Crystal record: Bi4SnTe4 (C2/m)

This crystal was derived from Y4SnTe4 (C2/m; itself a constructed crystal) by replacing Y by Bi.

Method
The geometry is from r2SCAN (VASP, 500 eV cutoff) under symmetry constraints. Values from PBEsol (VASP) and the machine-learned potential PET-OMAD-S follow a separate relaxation.

Computing times, on virtual CPUs of a shared Intel Xeon server
Method | k-points | One run
r2SCAN (VASP) | 8×8×8 | not given
r2SCAN (GPAW) | 8×8×8 | 29 min on 8 CPUs
PBEsol (VASP) | 8×8×8 | not given
mBEEF (VASP) | 8×8×8 | not given
HSE06 (VASP) | 4×4×4 | not given
PET-OMAD-S | n/a | under 1 s on 1 CPU
One run is the wall time to compute the 9-atom cell from scratch, at fixed geometry with those k-points, plus any analysis of its bands, orbitals and charges, which differs between methods.

A machine-learned potential finds that this structure, once disturbed, distorts and gains at least 7 meV per atom.

Properties
Property | r2SCAN | PBEsol | PET-OMAD-S
Formation energy (eV/atom) | −0.135 | −0.119 | −0.116
Volume per atom (Å³) | 35.68 | 33.95 | 33.54
Bulk modulus (GPa) | n/a | n/a | 23

It has no band gap in r2SCAN.

Stability
At 0 K, PET-OMAD-S finds a vibration that is very soft or unstable.

Structure
The crystal is monoclinic, C2/m (No. 12), with a = 14.984 Å, b = 4.460 Å, c = 11.064 Å, β = 119.7°. Its sites are Bi 4i (0.1861, 0, 0.3010), 4i (0.3960, 0, 0.0811); Sn 2a (0, 0, 0); Te 4i (0.7964, 0, 0.2005), 4i (0.5967, 0, 0.3978).